Relaxed structures from a DFT study of interstitial Ta at the Frank partial of interstitial type in Si (Fd-3m)

They can include metastable forms and reference structures, such as a clean host or a free molecule. Learned potentials proposed many of the starting structures, and made any amorphous part.

The defect in the dipole's cell (Si624Ta, charge +1), relaxed in r2SCAN:
625
Lattice="20.0514 -20.3168 -0.0005 20.2121 20.3168 -0.0013 0 0 15.3992" pbc="T T T"
Si 25.357 -12.408 0.017
Si 18.648 -9.761 0.018
Si 14.139 -9.126 0.005
Si 20.894 -9.025 0.035
Si 14.142 -6.743 0.042
Si 28.06 3.076 0.029
Si 25.587 6.789 0.027
Si 18.804 9.019 0.034
Si 25.593 9.189 -0.003
Si 21.052 9.769 0.012
Si 14.335 12.397 0.02
Si 25.369 -10.068 0.051
Si 27.654 -9.549 0.093
Si 27.647 -7.172 0.102
Si 20.905 -6.68 0.071
Si 29.921 -6.635 0.101
Si 23.18 -6.013 0.087
Si 16.375 -5.886 0.064
Si 29.946 -4.262 0.109
Si 23.203 -3.648 0.121
Si 16.382 -3.51 0.112
Si 25.481 -2.978 0.131
Si 11.797 -2.802 0.118
Si 18.659 -2.737 0.118
Si 21.048 2.745 0.112
Si 23.332 3.524 0.097
Si 16.459 3.603 0.13
Si 23.35 5.908 0.056
Si 16.504 5.978 0.092
Si 9.781 6.551 0.126
Si 18.784 6.667 0.07
Si 12.048 7.129 0.112
Si 12.044 9.507 0.093
Si 14.325 10.051 0.054
Si 25.327 -0.581 0.2
Si 18.704 -0.366 0.178
Si 20.976 0.373 0.172
Si 14.171 2.893 0.16
Si 9.76 4.157 0.173
Si 27.563 -0.004 0.343
Si 14.173 0.474 0.273
Si 11.911 -0.291 0.424
Si 8.287 -1.332 1.473
Si 5.999 -1.133 1.601
Si 33.687 -1.117 1.683
Si 5.941 1.128 1.659
Si 33.707 1.147 1.654
Si 31.45 1.506 1.692
Si 3.83 1.953 1.748
Si 22.067 18.349 1.741
Si 19.729 -19.147 1.766
Si 17.564 -15.988 1.85
Si 6.379 -4.756 1.843
Si 8.498 -3.625 1.842
Si 35.809 -1.939 1.756
Si 37.795 1.986 1.756
Si 22.122 16.008 1.838
Si 19.918 19.158 1.764
Si 24.116 -16.066 1.874
Si 19.759 -15.203 1.863
Si 26.443 -13.261 1.942
Si 13.114 -13.136 1.878
Si 19.757 -12.873 1.902
Si 15.296 -12.197 1.896
Si 21.991 -12.153 1.921
Si 15.287 -9.843 1.93
Si 10.822 -9.536 1.896
Si 17.513 -9.006 1.948
Si 10.857 -7.165 1.89
Si 33.319 -4.731 1.901
Si 35.612 -4.244 1.875
Ta 28.919 1.375 1.851
Si 31.233 3.833 1.881
Si 6.362 4.732 1.899
Si 33.374 4.863 1.854
Si 28.881 7.277 1.895
Si 22.203 9.029 1.939
Si 28.892 9.646 1.894
Si 24.43 9.89 1.918
Si 17.704 12.154 1.919
Si 24.432 12.249 1.885
Si 19.937 12.883 1.897
Si 26.611 13.237 1.867
Si 13.249 13.255 1.944
Si 19.928 15.215 1.858
Si 28.743 -10.457 2.023
Si 22.008 -9.819 1.958
Si 24.284 -9.204 1.979
Si 31.005 -7.526 2.029
Si 24.298 -6.845 2.01
Si 17.52 -6.647 1.986
Si 26.581 -6.241 2.031
Si 12.982 -6.012 1.972
Si 19.781 -5.885 2.001
Si 12.966 -3.58 2.034
Si 19.806 -3.523 2.039
Si 15.228 -2.73 2.045
Si 24.506 2.722 2.009
Si 19.896 3.527 2.034
Si 26.767 3.619 1.963
Si 19.929 5.891 1.996
Si 26.776 6.08 1.952
Si 13.115 6.199 2.04
Si 22.194 6.665 1.975
Si 15.394 6.823 2.014
Si 8.697 7.483 2.036
Si 15.414 9.187 1.981
Si 17.688 9.817 1.956
Si 10.961 10.418 2.023
Si 26.603 -3.839 2.061
Si 28.929 -3.357 2.087
Si 22.092 -2.805 2.052
Si 22.103 -0.425 2.107
Si 24.365 0.322 2.142
Si 17.57 0.423 2.114
Si 17.605 2.798 2.057
Si 10.794 3.153 2.132
Si 13.075 3.794 2.076
Si 15.303 -0.337 2.171
Si 10.87 0.718 2.425
Si 28.954 -1.047 2.597
Si 8.815 -0.065 3.337
Si 5.018 -1.921 3.548
Si 30.87 0.122 3.533
Si 32.534 -1.574 3.625
Si 7.14 1.596 3.58
Si 34.648 1.968 3.607
Si 20.742 -18.344 3.695
Si 2.861 -1.158 3.656
Si 36.812 -1.138 3.683
Si 2.828 1.154 3.673
Si 36.798 1.177 3.676
Si 18.902 18.356 3.692
Si 20.83 -16.002 3.785
Si 23.048 -15.268 3.802
Si 16.486 -15.212 3.784
Si 23.08 -12.956 3.843
Si 16.444 -12.89 3.82
Si 18.655 -12.094 3.833
Si 11.98 -10.166 3.826
Si 9.707 -6.52 3.806
Si 5.173 -4.209 3.759
Si 9.722 -4.133 3.791
Si 32.242 -3.874 3.827
Si 7.445 3.878 3.821
Si 34.529 4.262 3.778
Si 30.028 4.368 3.811
Si 30.045 6.714 3.835
Si 32.177 7.805 3.813
Si 25.594 9.184 3.843
Si 27.742 10.277 3.822
Si 21.051 12.11 3.824
Si 27.782 12.639 3.799
Si 23.262 12.921 3.806
Si 16.612 12.959 3.842
Si 23.22 15.243 3.768
Si 16.634 15.274 3.802
Si 18.85 16.012 3.779
Si 25.36 -12.404 3.868
Si 25.373 -10.063 3.904
Si 18.653 -9.756 3.87
Si 27.659 -9.54 3.945
Si 14.138 -9.127 3.86
Si 20.9 -9.018 3.887
Si 14.142 -6.744 3.895
Si 20.917 -6.67 3.923
Si 23.194 -5.996 3.939
Si 16.376 -5.885 3.916
Si 28.062 2.93 3.856
Si 23.349 3.518 3.932
Si 23.354 5.903 3.896
Si 16.504 5.978 3.941
Si 18.784 6.667 3.918
Si 25.59 6.783 3.875
Si 18.804 9.019 3.883
Si 12.044 9.508 3.946
Si 21.053 9.768 3.861
Si 14.325 10.052 3.904
Si 14.334 12.398 3.871
Si 27.655 -7.16 3.959
Si 29.929 -6.614 3.981
Si 29.944 -4.234 4.035
Si 23.228 -3.627 3.971
Si 16.383 -3.509 3.964
Si 25.512 -2.936 3.996
Si 11.797 -2.802 3.97
Si 18.661 -2.736 3.97
Si 18.707 -0.366 4.032
Si 20.982 0.372 4.026
Si 21.059 2.744 3.955
Si 14.172 2.892 4.01
Si 16.46 3.603 3.979
Si 9.759 4.157 4.023
Si 9.781 6.552 3.977
Si 12.047 7.13 3.963
Si 25.51 -0.534 4.065
Si 14.173 0.474 4.123
Si 27.792 0.102 4.212
Si 11.91 -0.291 4.274
Si 8.282 -1.332 5.324
Si 5.993 -1.132 5.453
Si 5.936 1.128 5.511
Si 33.679 1.17 5.514
Si 31.397 1.404 5.458
Si 19.731 -19.147 5.619
Si 35.822 -1.941 5.614
Si 33.715 -1.094 5.566
Si 3.824 1.953 5.601
Si 37.798 1.985 5.614
Si 22.066 18.35 5.59
Si 19.916 19.158 5.615
Si 24.116 -16.066 5.725
Si 17.567 -15.989 5.704
Si 19.762 -15.202 5.716
Si 13.103 -13.173 5.735
Si 10.814 -9.544 5.749
Si 10.854 -7.17 5.743
Si 6.377 -4.754 5.694
Si 35.618 -4.244 5.727
Si 8.496 -3.624 5.693
Si 31.199 3.714 5.707
Si 6.361 4.733 5.749
Si 33.325 4.818 5.708
Si 24.432 12.248 5.734
Si 19.937 12.882 5.746
Si 26.609 13.239 5.719
Si 19.928 15.215 5.708
Si 22.121 16.008 5.687
Si 26.444 -13.26 5.792
Si 19.761 -12.871 5.754
Si 15.284 -12.211 5.75
Si 21.995 -12.148 5.772
Si 15.283 -9.855 5.782
Si 22.014 -9.813 5.809
Si 24.29 -9.193 5.83
Si 17.511 -9.01 5.799
Si 17.522 -6.649 5.836
Si 12.979 -6.015 5.823
Si 33.325 -4.731 5.757
Si 26.792 3.56 5.814
Si 19.931 5.891 5.843
Si 26.76 6.029 5.788
Si 22.197 6.661 5.819
Si 28.846 7.265 5.757
Si 22.204 9.026 5.786
Si 15.414 9.187 5.83
Si 28.885 9.635 5.753
Si 17.689 9.817 5.805
Si 24.431 9.887 5.766
Si 17.704 12.154 5.769
Si 13.251 13.256 5.797
Si 28.744 -10.455 5.874
Si 31.008 -7.526 5.892
Si 24.308 -6.83 5.861
Si 26.59 -6.217 5.884
Si 19.784 -5.883 5.851
Si 26.625 -3.809 5.915
Si 12.965 -3.582 5.885
Si 19.813 -3.52 5.888
Si 22.103 -2.799 5.9
Si 15.227 -2.731 5.895
Si 22.141 -0.422 5.944
Si 24.511 2.723 5.852
Si 17.608 2.798 5.904
Si 19.902 3.527 5.878
Si 13.076 3.794 5.926
Si 13.116 6.198 5.889
Si 15.395 6.824 5.863
Si 8.697 7.484 5.886
Si 10.962 10.418 5.877
Si 28.904 -3.17 5.97
Si 15.302 -0.338 6.02
Si 24.42 0.328 5.978
Si 17.569 0.423 5.962
Si 10.795 3.153 5.982
Si 28.842 -0.73 6.271
Si 10.87 0.719 6.274
Si 8.815 -0.063 7.184
Si 30.843 0.093 7.283
Si 5.01 -1.918 7.401
Si 7.14 1.597 7.428
Si 32.516 -1.576 7.485
Si 2.851 -1.158 7.511
Si 36.818 -1.139 7.544
Si 2.821 1.154 7.528
Si 36.795 1.175 7.532
Si 34.645 1.955 7.461
Si 18.905 18.355 7.547
Si 20.733 -18.345 7.554
Si 20.831 -16.003 7.636
Si 16.475 -15.217 7.633
Si 5.17 -4.206 7.609
Si 9.722 -4.133 7.64
Si 34.517 4.249 7.626
Si 23.218 15.244 7.617
Si 18.852 16.011 7.63
Si 23.048 -15.268 7.653
Si 23.082 -12.955 7.693
Si 16.443 -12.895 7.67
Si 25.361 -12.402 7.718
Si 18.655 -12.094 7.683
Si 11.961 -10.208 7.672
Si 18.655 -9.754 7.72
Si 14.123 -9.149 7.708
Si 20.903 -9.011 7.736
Si 14.135 -6.759 7.743
Si 9.704 -6.52 7.656
Si 32.242 -3.871 7.678
Si 7.445 3.878 7.67
Si 29.973 4.198 7.652
Si 23.351 5.902 7.745
Si 29.998 6.59 7.662
Si 25.588 6.771 7.715
Si 32.133 7.746 7.657
Si 18.804 9.019 7.732
Si 25.594 9.174 7.688
Si 21.053 9.767 7.709
Si 27.738 10.278 7.674
Si 21.05 12.109 7.674
Si 14.337 12.397 7.722
Si 27.78 12.639 7.65
Si 23.26 12.922 7.654
Si 16.614 12.958 7.693
Si 16.638 15.273 7.655
Si 25.375 -10.06 7.752
Si 27.66 -9.535 7.794
Si 27.655 -7.154 7.806
Si 20.924 -6.661 7.772
Si 29.92 -6.578 7.82
Si 23.203 -5.978 7.788
Si 16.371 -5.893 7.764
Si 23.244 -3.603 7.823
Si 16.382 -3.514 7.811
Si 25.531 -2.898 7.846
Si 11.796 -2.802 7.819
Si 18.661 -2.738 7.816
Si 21.061 2.745 7.802
Si 27.926 2.813 7.79
Si 23.349 3.52 7.78
Si 16.462 3.604 7.827
Si 16.505 5.979 7.79
Si 9.782 6.551 7.825
Si 18.786 6.667 7.766
Si 12.049 7.126 7.812
Si 12.047 9.503 7.795
Si 14.326 10.052 7.754
Si 29.934 -4.18 7.86
Si 25.529 -0.476 7.948
Si 18.715 -0.366 7.873
Si 20.996 0.372 7.861
Si 14.173 2.892 7.858
Si 9.759 4.157 7.872
Si 14.17 0.474 7.971
Si 11.909 -0.291 8.123
Si 27.79 0.292 8.114
Si 8.285 -1.33 9.171
Si 5.996 -1.132 9.3
Si 31.36 1.366 9.271
Si 33.709 -1.104 9.418
Si 5.939 1.128 9.36
Si 33.648 1.158 9.358
Si 3.828 1.953 9.449
Si 22.056 18.349 9.448
Si 19.716 -19.148 9.478
Si 6.375 -4.751 9.543
Si 8.495 -3.622 9.541
Si 35.817 -1.941 9.472
Si 37.779 1.981 9.478
Si 22.121 16.007 9.539
Si 19.903 19.157 9.477
Si 24.118 -16.066 9.574
Si 17.562 -15.993 9.551
Si 19.758 -15.204 9.563
Si 26.445 -13.261 9.641
Si 13.09 -13.186 9.576
Si 19.76 -12.873 9.602
Si 15.273 -12.218 9.595
Si 21.994 -12.149 9.62
Si 15.278 -9.861 9.628
Si 10.811 -9.553 9.594
Si 17.507 -9.013 9.646
Si 10.855 -7.176 9.588
Si 33.325 -4.733 9.604
Si 35.618 -4.245 9.577
Si 31.196 3.675 9.554
Si 6.362 4.732 9.598
Si 33.313 4.805 9.555
Si 28.846 7.235 9.593
Si 22.203 9.026 9.636
Si 28.889 9.615 9.591
Si 24.429 9.887 9.609
Si 17.704 12.154 9.621
Si 24.431 12.248 9.58
Si 19.937 12.882 9.597
Si 26.605 13.244 9.566
Si 13.25 13.256 9.646
Si 19.928 15.215 9.56
Si 28.744 -10.457 9.72
Si 22.013 -9.814 9.657
Si 24.288 -9.193 9.678
Si 31.005 -7.522 9.722
Si 24.307 -6.83 9.709
Si 17.519 -6.653 9.684
Si 26.587 -6.218 9.731
Si 12.977 -6.019 9.67
Si 19.781 -5.884 9.699
Si 12.964 -3.585 9.732
Si 19.81 -3.521 9.737
Si 22.097 -2.795 9.748
Si 15.226 -2.732 9.743
Si 24.483 2.74 9.725
Si 19.904 3.527 9.728
Si 26.742 3.603 9.7
Si 19.93 5.891 9.693
Si 26.736 6.048 9.655
Si 13.117 6.196 9.739
Si 22.195 6.662 9.67
Si 15.396 6.824 9.714
Si 8.698 7.483 9.735
Si 15.415 9.188 9.682
Si 17.69 9.817 9.656
Si 10.961 10.42 9.718
Si 26.622 -3.811 9.76
Si 28.9 -3.171 9.817
Si 22.118 -0.418 9.798
Si 24.383 0.343 9.834
Si 17.568 0.422 9.803
Si 17.609 2.798 9.753
Si 10.795 3.153 9.831
Si 13.077 3.793 9.775
Si 15.302 -0.338 9.865
Si 28.817 -0.726 10.128
Si 10.871 0.718 10.123
Si 8.817 -0.064 11.034
Si 30.817 0.096 11.14
Si 5.018 -1.919 11.248
Si 32.492 -1.573 11.335
Si 7.142 1.597 11.278
Si 34.589 1.943 11.322
Si 20.74 -18.344 11.4
Si 2.861 -1.158 11.356
Si 36.785 -1.141 11.413
Si 2.827 1.154 11.375
Si 36.752 1.173 11.392
Si 18.881 18.357 11.41
Si 20.831 -16.003 11.483
Si 23.048 -15.269 11.501
Si 16.472 -15.221 11.478
Si 23.08 -12.957 11.541
Si 16.439 -12.898 11.513
Si 18.651 -12.097 11.529
Si 11.961 -10.207 11.519
Si 9.705 -6.519 11.5
Si 5.172 -4.207 11.459
Si 9.722 -4.133 11.487
Si 32.241 -3.873 11.526
Si 7.446 3.878 11.52
Si 29.974 4.194 11.494
Si 34.515 4.243 11.468
Si 30.001 6.588 11.506
Si 32.133 7.748 11.5
Si 25.586 9.193 11.54
Si 27.739 10.279 11.509
Si 21.051 12.108 11.524
Si 27.781 12.639 11.491
Si 23.263 12.918 11.504
Si 16.611 12.96 11.544
Si 23.22 15.241 11.467
Si 16.635 15.276 11.506
Si 18.849 16.012 11.482
Si 25.359 -12.406 11.566
Si 25.372 -10.065 11.6
Si 18.652 -9.757 11.567
Si 27.657 -9.543 11.641
Si 14.122 -9.149 11.554
Si 20.899 -9.016 11.584
Si 27.65 -7.165 11.649
Si 14.134 -6.759 11.591
Si 20.918 -6.666 11.62
Si 23.196 -5.986 11.636
Si 16.369 -5.894 11.612
Si 27.914 2.819 11.637
Si 23.335 3.527 11.649
Si 23.343 5.91 11.603
Si 16.506 5.978 11.641
Si 18.787 6.666 11.617
Si 25.572 6.801 11.57
Si 18.805 9.018 11.583
Si 12.046 9.504 11.639
Si 21.054 9.766 11.56
Si 14.325 10.054 11.605
Si 14.334 12.4 11.574
Si 29.919 -6.605 11.655
Si 29.938 -4.22 11.681
Si 23.231 -3.611 11.67
Si 16.379 -3.515 11.66
Si 25.517 -2.913 11.688
Si 11.797 -2.802 11.667
Si 18.656 -2.74 11.664
Si 18.696 -0.367 11.72
Si 20.964 0.375 11.706
Si 21.049 2.747 11.662
Si 14.173 2.892 11.708
Si 16.462 3.602 11.677
Si 9.76 4.157 11.722
Si 9.782 6.551 11.675
Si 12.049 7.127 11.659
Si 25.489 -0.491 11.784
Si 14.175 0.473 11.82
Si 11.912 -0.291 11.972
Si 27.733 0.28 11.958
Si 8.286 -1.332 13.022
Si 5.998 -1.132 13.15
Si 5.942 1.128 13.209
Si 33.571 1.164 13.225
Si 31.267 1.362 13.19
Si 19.723 -19.148 13.32
Si 35.755 -1.928 13.34
Si 33.625 -1.097 13.302
Si 3.83 1.953 13.298
Si 37.787 1.983 13.311
Si 22.069 18.348 13.291
Si 19.92 19.158 13.316
Si 24.116 -16.066 13.423
Si 17.565 -15.991 13.396
Si 19.759 -15.205 13.411
Si 13.1 -13.174 13.417
Si 19.756 -12.875 13.45
Si 15.281 -12.213 13.439
Si 10.814 -9.542 13.439
Si 10.854 -7.169 13.435
Si 6.378 -4.755 13.392
Si 35.611 -4.239 13.427
Si 8.498 -3.624 13.39
Si 31.203 3.696 13.398
Si 6.362 4.732 13.448
Si 33.323 4.816 13.395
Si 28.851 7.26 13.43
Si 28.887 9.633 13.431
Si 24.432 12.249 13.435
Si 19.938 12.881 13.446
Si 26.61 13.238 13.414
Si 19.928 15.214 13.409
Si 22.122 16.006 13.388
Si 26.443 -13.262 13.491
Si 21.99 -12.154 13.468
Si 15.281 -9.857 13.475
Si 22.006 -9.821 13.506
Si 24.282 -9.206 13.526
Si 17.508 -9.013 13.494
Si 17.517 -6.653 13.533
Si 12.979 -6.015 13.518
Si 19.777 -5.887 13.547
Si 33.321 -4.724 13.457
Si 26.751 3.635 13.532
Si 19.929 5.891 13.547
Si 26.736 6.072 13.495
Si 22.193 6.666 13.527
Si 22.203 9.029 13.49
Si 15.415 9.187 13.53
Si 17.689 9.816 13.506
Si 24.429 9.89 13.467
Si 17.704 12.153 13.469
Si 13.246 13.26 13.499
Si 28.742 -10.459 13.57
Si 31.005 -7.536 13.564
Si 24.293 -6.846 13.556
Si 26.575 -6.246 13.577
Si 26.598 -3.846 13.597
Si 12.965 -3.582 13.582
Si 19.803 -3.525 13.585
Si 28.891 -3.264 13.625
Si 22.088 -2.803 13.597
Si 15.227 -2.731 13.593
Si 22.079 -0.422 13.636
Si 24.488 2.735 13.585
Si 17.604 2.798 13.606
Si 19.895 3.528 13.583
Si 13.076 3.794 13.625
Si 13.116 6.198 13.589
Si 15.396 6.823 13.563
Si 8.697 7.481 13.585
Si 10.961 10.411 13.565
Si 15.302 -0.338 13.718
Si 24.328 0.333 13.651
Si 17.568 0.423 13.66
Si 10.795 3.153 13.681
Si 28.739 -0.864 13.923
Si 10.872 0.718 13.973
Si 8.818 -0.065 14.884
Si 5.02 -1.921 15.098
Si 30.6 0.125 15.085
Si 7.144 1.596 15.128
Si 34.621 1.966 15.127
Si 20.743 -18.344 15.244
Si 32.372 -1.527 15.22
Si 2.862 -1.159 15.205
Si 36.815 -1.138 15.235
Si 2.829 1.153 15.222
Si 36.777 1.176 15.227
Si 18.903 18.355 15.243
Si 20.83 -16.003 15.333
Si 16.482 -15.215 15.326
Si 5.174 -4.209 15.308
Si 9.723 -4.133 15.338
Si 34.524 4.26 15.311
Si 30.066 4.383 15.334
Si 30.058 6.72 15.347
Si 32.183 7.813 15.345
Si 27.784 12.638 15.344
Si 23.22 15.243 15.318
Si 18.85 16.011 15.329
Si 23.047 -15.27 15.351
Si 23.077 -12.958 15.391
Si 16.44 -12.894 15.363
Si 18.651 -12.099 15.379
Si 11.981 -10.161 15.367
Si 9.708 -6.52 15.352
Si 32.235 -3.854 15.379
Si 7.446 3.878 15.37
Si 27.744 10.276 15.362
Si 21.051 12.11 15.375
Si 23.262 12.921 15.356
Si 16.612 12.959 15.391
Si 16.634 15.275 15.352
